Relaxed structures from a DFT study of O2 adsorbed on Ir(111) precovered with 1.9 acac per nm²

They can include metastable forms and reference structures, such as a clean host or a free molecule. Learned potentials proposed many of the starting structures, and made any amorphous part.

A slab (C15H21Ir150O8), relaxed in rev-vdW-DF2 with the first 100 atoms held:
194
Lattice="13.643 0 0 -6.8215 11.8152 0 0 0 30" pbc="T T F"
Ir 1.364 0.788 6
Ir 4.093 0.788 6
Ir 6.821 0.788 6
Ir 9.55 0.788 6
Ir 12.279 0.788 6
Ir 0 3.151 6
Ir 2.729 3.151 6
Ir 5.457 3.151 6
Ir 8.186 3.151 6
Ir 10.914 3.151 6
Ir -1.364 5.514 6
Ir 1.364 5.514 6
Ir 4.093 5.514 6
Ir 6.822 5.514 6
Ir 9.55 5.514 6
Ir -2.729 7.877 6
Ir 0 7.877 6
Ir 2.729 7.877 6
Ir 5.457 7.877 6
Ir 8.186 7.877 6
Ir -4.093 10.24 6
Ir -1.364 10.24 6
Ir 1.364 10.24 6
Ir 4.093 10.24 6
Ir 6.822 10.24 6
Ir 0 0 8.228
Ir 2.729 0 8.228
Ir 5.457 0 8.228
Ir 8.186 0 8.228
Ir 10.914 0 8.228
Ir -1.364 2.363 8.228
Ir 1.364 2.363 8.228
Ir 4.093 2.363 8.228
Ir 6.822 2.363 8.228
Ir 9.55 2.363 8.228
Ir -2.729 4.726 8.228
Ir 0 4.726 8.228
Ir 2.729 4.726 8.228
Ir 5.457 4.726 8.228
Ir 8.186 4.726 8.228
Ir -4.093 7.089 8.228
Ir -1.364 7.089 8.228
Ir 1.364 7.089 8.228
Ir 4.093 7.089 8.228
Ir 6.821 7.089 8.228
Ir -5.457 9.452 8.228
Ir -2.729 9.452 8.228
Ir 0 9.452 8.228
Ir 2.729 9.452 8.228
Ir 5.457 9.452 8.228
Ir 0 1.575 10.456
Ir 2.729 1.575 10.456
Ir 5.457 1.575 10.456
Ir 8.186 1.575 10.456
Ir 10.914 1.575 10.456
Ir -1.364 3.938 10.456
Ir 1.364 3.938 10.456
Ir 4.093 3.938 10.456
Ir 6.822 3.938 10.456
Ir 9.55 3.938 10.456
Ir -2.729 6.301 10.456
Ir 0 6.301 10.456
Ir 2.729 6.301 10.456
Ir 5.457 6.301 10.456
Ir 8.186 6.301 10.456
Ir -4.093 8.665 10.456
Ir -1.364 8.665 10.456
Ir 1.364 8.665 10.456
Ir 4.093 8.665 10.456
Ir 6.821 8.665 10.456
Ir -5.457 11.027 10.456
Ir -2.729 11.027 10.456
Ir 0 11.027 10.456
Ir 2.729 11.027 10.456
Ir 5.457 11.027 10.456
Ir 1.364 0.788 12.684
Ir 4.093 0.788 12.684
Ir 6.821 0.788 12.684
Ir 9.55 0.788 12.684
Ir 12.279 0.788 12.684
Ir 0 3.151 12.684
Ir 2.729 3.151 12.684
Ir 5.457 3.151 12.684
Ir 8.186 3.151 12.684
Ir 10.914 3.151 12.684
Ir -1.364 5.514 12.684
Ir 1.364 5.514 12.684
Ir 4.093 5.514 12.684
Ir 6.822 5.514 12.684
Ir 9.55 5.514 12.684
Ir -2.729 7.877 12.684
Ir 0 7.877 12.684
Ir 2.729 7.877 12.684
Ir 5.457 7.877 12.684
Ir 8.186 7.877 12.684
Ir -4.093 10.24 12.684
Ir -1.364 10.24 12.684
Ir 1.364 10.24 12.684
Ir 4.093 10.24 12.684
Ir 6.822 10.24 12.684
Ir 10.916 0.006 14.875
Ir -1.357 2.362 14.885
Ir 1.371 2.361 14.889
Ir 4.104 2.354 14.896
Ir 6.819 2.355 14.897
Ir 9.533 2.359 14.89
Ir -2.73 4.729 14.886
Ir 0.01 4.732 14.882
Ir 2.739 4.738 14.889
Ir 5.472 4.733 14.935
Ir 8.171 4.73 14.934
Ir -1.36 7.095 14.882
Ir 1.377 7.111 14.913
Ir 4.089 7.097 14.893
Ir 6.809 7.088 14.945
Ir 9.532 7.09 14.912
Ir -2.74 9.447 14.888
Ir 8.172 9.442 14.907
Ir 0.012 9.463 14.947
Ir 2.729 9.475 14.947
Ir -4.116 11.802 14.906
Ir -1.352 11.814 14.904
Ir 1.369 11.811 14.95
Ir 5.457 9.47 14.968
Ir 6.811 11.792 14.966
Ir 10.931 1.641 17.044
Ir -2.727 11.031 17.04
Ir -0.004 1.612 17.077
Ir 2.719 1.594 17.067
Ir 1.358 3.933 17.075
Ir 4.066 3.897 17.051
Ir 6.847 3.941 17.107
Ir 9.607 3.945 17.053
Ir -1.346 3.95 17.077
Ir -2.696 6.308 17.07
Ir -0.004 6.282 17.069
Ir 5.442 6.264 17.1
Ir 8.227 6.297 17.124
Ir -1.394 8.638 17.062
Ir 1.33 8.631 17.133
Ir 4.068 8.621 17.111
Ir 6.833 8.65 17.143
Ir -0.001 11.02 17.13
Ir -5.428 11.064 17.133
Ir 5.431 1.562 17.151
Ir 8.192 1.609 17.163
Ir 2.736 6.258 17.185
Ir -4.075 8.691 17.183
Ir 5.431 11.03 17.193
Ir 2.774 11.053 17.152
O 7.27 3.562 19.038
C 7.459 2.198 19.12
O 4.94 6.119 19.053
C 3.649 6.605 19.129
C -4.801 9.281 19.13
O -4.983 10.644 19.073
O 3.36 11.057 19.056
O 4.81 11.068 19.069
C 6.035 1.56 19.192
O 8.029 6.308 19.201
C 3.754 8.163 19.166
C 7.418 8.618 19.191
O 1.445 8.784 19.215
O -0.251 11.042 19.225
H 4.66 8.448 19.721
C 6.032 0.226 19.78
H 5.39 2.245 19.763
C 7.498 7.285 19.794
C 2.568 8.767 19.789
H 6.763 9.29 19.771
H -2.845 9.4 20.019
H 9.37 2.397 20.088
H 2.883 4.821 20.055
C 8.429 1.85 20.235
C 2.88 5.905 20.237
C -3.809 8.915 20.223
H 8.658 0.775 20.256
H 1.836 6.245 20.289
H -3.641 7.83 20.276
H 4.299 0.132 20.989
C 5.39 0.005 21.113
H 7.996 2.157 21.206
H 3.375 6.093 21.209
C 7.062 7.057 21.207
C 2.608 9.203 21.221
H -4.185 9.277 21.199
H 5.997 7.318 21.298
H 3.497 9.825 21.396
H 7.208 6.007 21.486
H 1.698 9.761 21.474
H -1.228 10.809 21.485
H 5.723 0.763 21.837
H 7.621 7.721 21.885
H 2.682 8.316 21.872

A slab (C15H21Ir150O8), relaxed in rev-vdW-DF2 with the first 100 atoms held:
194
Lattice="13.643 0 0 -6.8215 11.8152 0 0 0 30" pbc="T T F"
Ir 1.364 0.788 6
Ir 4.093 0.788 6
Ir 6.821 0.788 6
Ir 9.55 0.788 6
Ir 12.279 0.788 6
Ir 0 3.151 6
Ir 2.729 3.151 6
Ir 5.457 3.151 6
Ir 8.186 3.151 6
Ir 10.914 3.151 6
Ir -1.364 5.514 6
Ir 1.364 5.514 6
Ir 4.093 5.514 6
Ir 6.822 5.514 6
Ir 9.55 5.514 6
Ir -2.729 7.877 6
Ir 0 7.877 6
Ir 2.729 7.877 6
Ir 5.457 7.877 6
Ir 8.186 7.877 6
Ir -4.093 10.24 6
Ir -1.364 10.24 6
Ir 1.364 10.24 6
Ir 4.093 10.24 6
Ir 6.822 10.24 6
Ir 0 0 8.228
Ir 2.729 0 8.228
Ir 5.457 0 8.228
Ir 8.186 0 8.228
Ir 10.914 0 8.228
Ir -1.364 2.363 8.228
Ir 1.364 2.363 8.228
Ir 4.093 2.363 8.228
Ir 6.822 2.363 8.228
Ir 9.55 2.363 8.228
Ir -2.729 4.726 8.228
Ir 0 4.726 8.228
Ir 2.729 4.726 8.228
Ir 5.457 4.726 8.228
Ir 8.186 4.726 8.228
Ir -4.093 7.089 8.228
Ir -1.364 7.089 8.228
Ir 1.364 7.089 8.228
Ir 4.093 7.089 8.228
Ir 6.821 7.089 8.228
Ir -5.457 9.452 8.228
Ir -2.729 9.452 8.228
Ir 0 9.452 8.228
Ir 2.729 9.452 8.228
Ir 5.457 9.452 8.228
Ir 0 1.575 10.456
Ir 2.729 1.575 10.456
Ir 5.457 1.575 10.456
Ir 8.186 1.575 10.456
Ir 10.914 1.575 10.456
Ir -1.364 3.938 10.456
Ir 1.364 3.938 10.456
Ir 4.093 3.938 10.456
Ir 6.822 3.938 10.456
Ir 9.55 3.938 10.456
Ir -2.729 6.301 10.456
Ir 0 6.301 10.456
Ir 2.729 6.301 10.456
Ir 5.457 6.301 10.456
Ir 8.186 6.301 10.456
Ir -4.093 8.665 10.456
Ir -1.364 8.665 10.456
Ir 1.364 8.665 10.456
Ir 4.093 8.665 10.456
Ir 6.821 8.665 10.456
Ir -5.457 11.027 10.456
Ir -2.729 11.027 10.456
Ir 0 11.027 10.456
Ir 2.729 11.027 10.456
Ir 5.457 11.027 10.456
Ir 1.364 0.788 12.684
Ir 4.093 0.788 12.684
Ir 6.821 0.788 12.684
Ir 9.55 0.788 12.684
Ir 12.279 0.788 12.684
Ir 0 3.151 12.684
Ir 2.729 3.151 12.684
Ir 5.457 3.151 12.684
Ir 8.186 3.151 12.684
Ir 10.914 3.151 12.684
Ir -1.364 5.514 12.684
Ir 1.364 5.514 12.684
Ir 4.093 5.514 12.684
Ir 6.822 5.514 12.684
Ir 9.55 5.514 12.684
Ir -2.729 7.877 12.684
Ir 0 7.877 12.684
Ir 2.729 7.877 12.684
Ir 5.457 7.877 12.684
Ir 8.186 7.877 12.684
Ir -4.093 10.24 12.684
Ir -1.364 10.24 12.684
Ir 1.364 10.24 12.684
Ir 4.093 10.24 12.684
Ir 6.822 10.24 12.684
Ir 10.922 0.024 14.908
Ir 1.363 2.363 14.885
Ir 4.098 2.361 14.88
Ir 6.834 2.369 14.901
Ir 9.537 2.367 14.904
Ir 12.275 2.357 14.903
Ir 0.004 4.734 14.882
Ir 2.734 4.745 14.884
Ir 5.47 4.737 14.934
Ir 8.184 4.726 14.943
Ir 10.902 4.722 14.899
Ir -1.367 7.091 14.894
Ir 1.378 7.112 14.912
Ir 4.09 7.096 14.891
Ir 6.811 7.084 14.945
Ir 9.53 7.083 14.918
Ir -2.746 9.441 14.89
Ir 0.014 9.449 14.921
Ir 8.173 9.438 14.908
Ir 2.731 9.477 14.939
Ir -4.12 11.797 14.912
Ir -1.358 11.807 14.876
Ir 1.388 11.814 14.938
Ir 5.458 9.468 14.964
Ir 6.813 11.788 14.967
Ir 4.061 3.89 17.049
Ir 5.433 1.55 17.05
Ir 0.033 1.611 17.066
Ir 2.734 1.596 17.069
Ir 8.148 1.569 17.135
Ir 10.971 1.639 17.078
Ir 1.365 3.938 17.074
Ir 6.812 3.923 17.121
Ir -1.323 3.977 17.057
Ir -2.699 6.315 17.08
Ir 0 6.297 17.072
Ir 5.435 6.263 17.098
Ir 8.226 6.293 17.13
Ir 4.062 8.619 17.101
Ir 6.83 8.647 17.14
Ir -1.387 8.659 17.071
Ir 1.318 8.655 17.137
Ir -2.696 11.039 17.055
Ir -0.031 11.034 17.069
Ir 2.752 11.03 17.147
Ir -5.421 11.065 17.133
Ir 9.588 3.921 17.176
Ir 2.734 6.263 17.181
Ir -4.077 8.691 17.189
Ir 5.429 11.006 17.187
O 10.819 2.111 19.023
O 3.354 11.043 19.045
C 9.739 2.958 19.124
O 4.936 6.139 19.05
C 3.642 6.618 19.127
C -4.825 9.29 19.133
O -5.015 10.65 19.068
O 4.797 11.041 19.059
C 8.461 2.058 19.182
O 6.721 3.706 19.209
O 7.98 6.319 19.213
C 3.74 8.174 19.159
C 7.392 8.632 19.192
O 1.435 8.825 19.228
H 8.723 1.143 19.738
H 4.651 8.461 19.706
C 7.304 2.732 19.763
C 7.445 7.302 19.797
C 2.563 8.787 19.793
H 6.738 9.314 19.761
H 10.87 4.497 20.113
H 2.884 4.831 20.055
H -2.893 9.459 20.067
C 2.878 5.914 20.236
C -3.844 8.937 20.24
C 9.936 3.939 20.265
H 9.103 4.652 20.331
H 1.833 6.252 20.29
H -3.645 7.856 20.279
H 6.373 1.268 20.975
C 6.772 2.291 21.091
H 10.02 3.375 21.213
H 3.374 6.105 21.207
C 6.984 7.083 21.204
C 2.625 9.212 21.228
H -4.252 9.273 21.212
H 5.994 7.539 21.349
H 5.967 2.955 21.429
H 6.939 6.012 21.432
H 3.508 9.846 21.387
H 1.713 9.754 21.506
H 7.58 2.239 21.836
H 7.679 7.588 21.897
H 2.727 8.321 21.869

A slab (C15H21Ir150O8), relaxed in rev-vdW-DF2 with the first 100 atoms held:
194
Lattice="13.643 0 0 -6.8215 11.8152 0 0 0 30" pbc="T T F"
Ir 1.364 0.788 6
Ir 4.093 0.788 6
Ir 6.821 0.788 6
Ir 9.55 0.788 6
Ir 12.279 0.788 6
Ir 0 3.151 6
Ir 2.729 3.151 6
Ir 5.457 3.151 6
Ir 8.186 3.151 6
Ir 10.914 3.151 6
Ir -1.364 5.514 6
Ir 1.364 5.514 6
Ir 4.093 5.514 6
Ir 6.822 5.514 6
Ir 9.55 5.514 6
Ir -2.729 7.877 6
Ir 0 7.877 6
Ir 2.729 7.877 6
Ir 5.457 7.877 6
Ir 8.186 7.877 6
Ir -4.093 10.24 6
Ir -1.364 10.24 6
Ir 1.364 10.24 6
Ir 4.093 10.24 6
Ir 6.822 10.24 6
Ir 0 0 8.228
Ir 2.729 0 8.228
Ir 5.457 0 8.228
Ir 8.186 0 8.228
Ir 10.914 0 8.228
Ir -1.364 2.363 8.228
Ir 1.364 2.363 8.228
Ir 4.093 2.363 8.228
Ir 6.822 2.363 8.228
Ir 9.55 2.363 8.228
Ir -2.729 4.726 8.228
Ir 0 4.726 8.228
Ir 2.729 4.726 8.228
Ir 5.457 4.726 8.228
Ir 8.186 4.726 8.228
Ir -4.093 7.089 8.228
Ir -1.364 7.089 8.228
Ir 1.364 7.089 8.228
Ir 4.093 7.089 8.228
Ir 6.821 7.089 8.228
Ir -5.457 9.452 8.228
Ir -2.729 9.452 8.228
Ir 0 9.452 8.228
Ir 2.729 9.452 8.228
Ir 5.457 9.452 8.228
Ir 0 1.575 10.456
Ir 2.729 1.575 10.456
Ir 5.457 1.575 10.456
Ir 8.186 1.575 10.456
Ir 10.914 1.575 10.456
Ir -1.364 3.938 10.456
Ir 1.364 3.938 10.456
Ir 4.093 3.938 10.456
Ir 6.822 3.938 10.456
Ir 9.55 3.938 10.456
Ir -2.729 6.301 10.456
Ir 0 6.301 10.456
Ir 2.729 6.301 10.456
Ir 5.457 6.301 10.456
Ir 8.186 6.301 10.456
Ir -4.093 8.665 10.456
Ir -1.364 8.665 10.456
Ir 1.364 8.665 10.456
Ir 4.093 8.665 10.456
Ir 6.821 8.665 10.456
Ir -5.457 11.027 10.456
Ir -2.729 11.027 10.456
Ir 0 11.027 10.456
Ir 2.729 11.027 10.456
Ir 5.457 11.027 10.456
Ir 1.364 0.788 12.684
Ir 4.093 0.788 12.684
Ir 6.821 0.788 12.684
Ir 9.55 0.788 12.684
Ir 12.279 0.788 12.684
Ir 0 3.151 12.684
Ir 2.729 3.151 12.684
Ir 5.457 3.151 12.684
Ir 8.186 3.151 12.684
Ir 10.914 3.151 12.684
Ir -1.364 5.514 12.684
Ir 1.364 5.514 12.684
Ir 4.093 5.514 12.684
Ir 6.822 5.514 12.684
Ir 9.55 5.514 12.684
Ir -2.729 7.877 12.684
Ir 0 7.877 12.684
Ir 2.729 7.877 12.684
Ir 5.457 7.877 12.684
Ir 8.186 7.877 12.684
Ir -4.093 10.24 12.684
Ir -1.364 10.24 12.684
Ir 1.364 10.24 12.684
Ir 4.093 10.24 12.684
Ir 6.822 10.24 12.684
Ir 2.733 0.004 14.903
Ir 5.444 0.016 14.908
Ir 6.827 2.344 14.949
Ir 9.528 2.347 14.912
Ir -1.354 2.371 14.877
Ir 1.379 2.378 14.923
Ir 4.101 2.36 14.91
Ir -2.719 4.73 14.909
Ir -0.002 4.731 14.909
Ir 2.711 4.716 14.913
Ir 5.459 4.732 14.889
Ir 8.188 4.739 14.91
Ir -1.371 7.079 14.91
Ir 1.356 7.082 14.907
Ir 4.09 7.1 14.913
Ir 6.814 7.094 14.904
Ir 9.54 7.07 14.944
Ir -0.001 9.444 14.872
Ir 5.449 9.442 14.908
Ir -2.739 9.455 14.889
Ir 8.178 9.46 14.919
Ir -6.804 11.805 14.909
Ir 1.356 11.809 14.881
Ir 4.07 11.795 14.917
Ir 2.732 9.459 14.953
Ir -0.007 1.549 17.045
Ir -4.088 8.648 17.046
Ir -0.05 10.972 17.042
Ir 2.752 1.581 17.134
Ir 5.481 1.555 17.135
Ir 10.97 1.604 17.051
Ir 1.391 3.919 17.136
Ir 6.825 3.924 17.058
Ir 9.575 3.909 17.07
Ir 4.105 3.97 17.057
Ir -2.737 6.283 17.125
Ir 2.733 6.289 17.07
Ir 8.187 6.259 17.129
Ir 4.06 8.645 17.133
Ir -1.361 8.683 17.061
Ir 1.333 8.667 17.075
Ir 6.805 8.669 17.125
Ir -5.482 11.005 17.134
Ir 5.455 11.047 17.054
Ir 8.226 1.565 17.181
Ir -1.33 3.918 17.18
Ir -0.002 6.334 17.172
Ir 5.462 6.278 17.188
Ir -2.746 10.998 17.19
Ir 2.724 11.06 17.178
O 8.506 1.006 19.055
O 0.813 3.715 19.075
C -0.463 4.24 19.136
O 7.61 6.092 19.061
C 6.352 6.659 19.136
O -4.902 10.806 19.071
C -3.634 11.35 19.134
O 2.383 11.579 19.059
C 3.028 1.084 19.183
O 5.323 1.78 19.231
C -0.319 5.795 19.209
O -2.618 6.478 19.227
C 6.543 8.191 19.19
O 4.247 8.882 19.231
H 2.102 1.329 19.729
H 7.479 8.431 19.718
C 5.427 8.981 19.691
C 4.176 1.773 19.764
H 0.588 6.022 19.792
C -1.489 6.449 19.791
H -1.289 2.485 20.075
H 5.505 4.942 20.112
H -2.809 9.614 20.095
C -1.265 3.571 20.241
H 11.343 3.939 20.272
C 5.541 6.03 20.256
H 4.516 6.424 20.279
C -2.831 10.701 20.251
H -1.798 11.077 20.28
H 6.52 10.576 20.559
C 5.654 9.942 20.815
H 3.289 3.307 20.913
H 4.762 10.557 20.987
C 4.015 2.489 21.067
C -1.382 7.095 21.137
H -0.699 7.958 21.052
H -0.78 3.765 21.216
H 6.035 6.24 21.224
H -3.322 10.905 21.222
H 4.971 2.896 21.416
H -2.363 7.437 21.487
H 5.923 9.391 21.732
H 3.58 1.817 21.822
H -0.932 6.401 21.863

A slab (C15H21Ir150O8), relaxed in rev-vdW-DF2 with the first 100 atoms held:
194
Lattice="13.643 0 0 -6.8215 11.8152 0 0 0 30" pbc="T T F"
Ir 1.364 0.788 6
Ir 4.093 0.788 6
Ir 6.821 0.788 6
Ir 9.55 0.788 6
Ir 12.279 0.788 6
Ir 0 3.151 6
Ir 2.729 3.151 6
Ir 5.457 3.151 6
Ir 8.186 3.151 6
Ir 10.914 3.151 6
Ir -1.364 5.514 6
Ir 1.364 5.514 6
Ir 4.093 5.514 6
Ir 6.822 5.514 6
Ir 9.55 5.514 6
Ir -2.729 7.877 6
Ir 0 7.877 6
Ir 2.729 7.877 6
Ir 5.457 7.877 6
Ir 8.186 7.877 6
Ir -4.093 10.24 6
Ir -1.364 10.24 6
Ir 1.364 10.24 6
Ir 4.093 10.24 6
Ir 6.822 10.24 6
Ir 0 0 8.228
Ir 2.729 0 8.228
Ir 5.457 0 8.228
Ir 8.186 0 8.228
Ir 10.914 0 8.228
Ir -1.364 2.363 8.228
Ir 1.364 2.363 8.228
Ir 4.093 2.363 8.228
Ir 6.822 2.363 8.228
Ir 9.55 2.363 8.228
Ir -2.729 4.726 8.228
Ir 0 4.726 8.228
Ir 2.729 4.726 8.228
Ir 5.457 4.726 8.228
Ir 8.186 4.726 8.228
Ir -4.093 7.089 8.228
Ir -1.364 7.089 8.228
Ir 1.364 7.089 8.228
Ir 4.093 7.089 8.228
Ir 6.821 7.089 8.228
Ir -5.457 9.452 8.228
Ir -2.729 9.452 8.228
Ir 0 9.452 8.228
Ir 2.729 9.452 8.228
Ir 5.457 9.452 8.228
Ir 0 1.575 10.456
Ir 2.729 1.575 10.456
Ir 5.457 1.575 10.456
Ir 8.186 1.575 10.456
Ir 10.914 1.575 10.456
Ir -1.364 3.938 10.456
Ir 1.364 3.938 10.456
Ir 4.093 3.938 10.456
Ir 6.822 3.938 10.456
Ir 9.55 3.938 10.456
Ir -2.729 6.301 10.456
Ir 0 6.301 10.456
Ir 2.729 6.301 10.456
Ir 5.457 6.301 10.456
Ir 8.186 6.301 10.456
Ir -4.093 8.665 10.456
Ir -1.364 8.665 10.456
Ir 1.364 8.665 10.456
Ir 4.093 8.665 10.456
Ir 6.821 8.665 10.456
Ir -5.457 11.027 10.456
Ir -2.729 11.027 10.456
Ir 0 11.027 10.456
Ir 2.729 11.027 10.456
Ir 5.457 11.027 10.456
Ir 1.364 0.788 12.684
Ir 4.093 0.788 12.684
Ir 6.821 0.788 12.684
Ir 9.55 0.788 12.684
Ir 12.279 0.788 12.684
Ir 0 3.151 12.684
Ir 2.729 3.151 12.684
Ir 5.457 3.151 12.684
Ir 8.186 3.151 12.684
Ir 10.914 3.151 12.684
Ir -1.364 5.514 12.684
Ir 1.364 5.514 12.684
Ir 4.093 5.514 12.684
Ir 6.822 5.514 12.684
Ir 9.55 5.514 12.684
Ir -2.729 7.877 12.684
Ir 0 7.877 12.684
Ir 2.729 7.877 12.684
Ir 5.457 7.877 12.684
Ir 8.186 7.877 12.684
Ir -4.093 10.24 12.684
Ir -1.364 10.24 12.684
Ir 1.364 10.24 12.684
Ir 4.093 10.24 12.684
Ir 6.822 10.24 12.684
Ir 0.005 -0.001 14.896
Ir 8.201 0 14.938
Ir -1.357 2.36 14.895
Ir 1.362 2.359 14.898
Ir 4.082 2.359 14.889
Ir 6.826 2.361 14.876
Ir 9.551 2.367 14.884
Ir 0.013 4.735 14.935
Ir 2.717 4.727 14.93
Ir 5.468 4.72 14.907
Ir 10.911 4.729 14.91
Ir 8.197 4.76 14.926
Ir -1.368 7.1 14.9
Ir 1.354 7.083 14.941
Ir 4.077 7.086 14.9
Ir 6.853 7.076 14.922
Ir -2.726 9.444 14.912
Ir 0.003 9.441 14.93
Ir 2.715 9.441 14.901
Ir 5.447 9.443 14.878
Ir -5.448 9.457 14.944
Ir -4.106 11.812 14.91
Ir -1.358 11.809 14.88
Ir 4.072 11.803 14.901
Ir 9.544 7.089 14.952
Ir -1.391 3.9 17.047
Ir 4.149 3.931 17.05
Ir 5.461 11.028 17.035
Ir -0.019 1.567 17.146
Ir 5.425 1.556 17.073
Ir 8.174 1.561 17.148
Ir 10.938 1.569 17.065
Ir 1.389 3.937 17.107
Ir 6.785 3.928 17.134
Ir 9.594 3.923 17.139
Ir -0.007 6.28 17.103
Ir 2.764 6.299 17.119
Ir 5.444 6.304 17.057
Ir -4.101 8.685 17.117
Ir 1.361 8.659 17.149
Ir 6.767 8.688 17.054
Ir -5.451 11.035 17.13
Ir -2.704 11.067 17.061
Ir -0.003 11.059 17.072
Ir 2.737 11.067 17.127
Ir 2.736 1.593 17.184
Ir -2.67 6.284 17.151
Ir 8.184 6.319 17.235
Ir -1.379 8.716 17.158
Ir 4.102 8.693 17.172
O 8.18 3.16 18.43
O 1.82 3.561 19.044
O 8.027 6.372 19.008
C 1.991 2.197 19.127
O -0.509 6.15 19.056
C -1.807 6.629 19.121
C 3.398 9.279 19.123
O 3.221 10.642 19.066
C 0.563 1.571 19.191
O 2.582 6.305 19.197
C -1.698 8.188 19.197
C 1.975 8.616 19.193
O -4.002 8.832 19.198
O -5.732 11.052 19.231
C 0.535 0.234 19.773
H -0.083 2.263 19.754
C 2.063 7.282 19.797
H -0.805 8.441 19.79
C -2.885 8.81 19.779
H 1.332 9.285 19.791
H 5.362 9.388 19.998
H 3.909 2.35 20.098
H -2.537 4.851 20.081
C -2.589 5.94 20.223
H 9.995 6.238 20.218
C 4.397 8.907 20.209
H 3.131 0.754 20.29
C 2.95 1.837 20.251
H 4.564 7.822 20.259
H 12.4 0.128 20.91
C 13.485 0.011 21.08
C -2.819 9.421 21.144
H -2.124 10.277 21.108
H 2.524 2.173 21.216
H -2.14 6.182 21.206
C 1.646 7.055 21.216
H 4.03 9.268 21.189
H 0.557 7.196 21.285
H 1.895 6.034 21.526
H -3.81 9.766 21.462
H 6.858 10.817 21.462
H 0.138 0.774 21.815
H 2.121 7.793 21.88
H -2.409 8.704 21.872
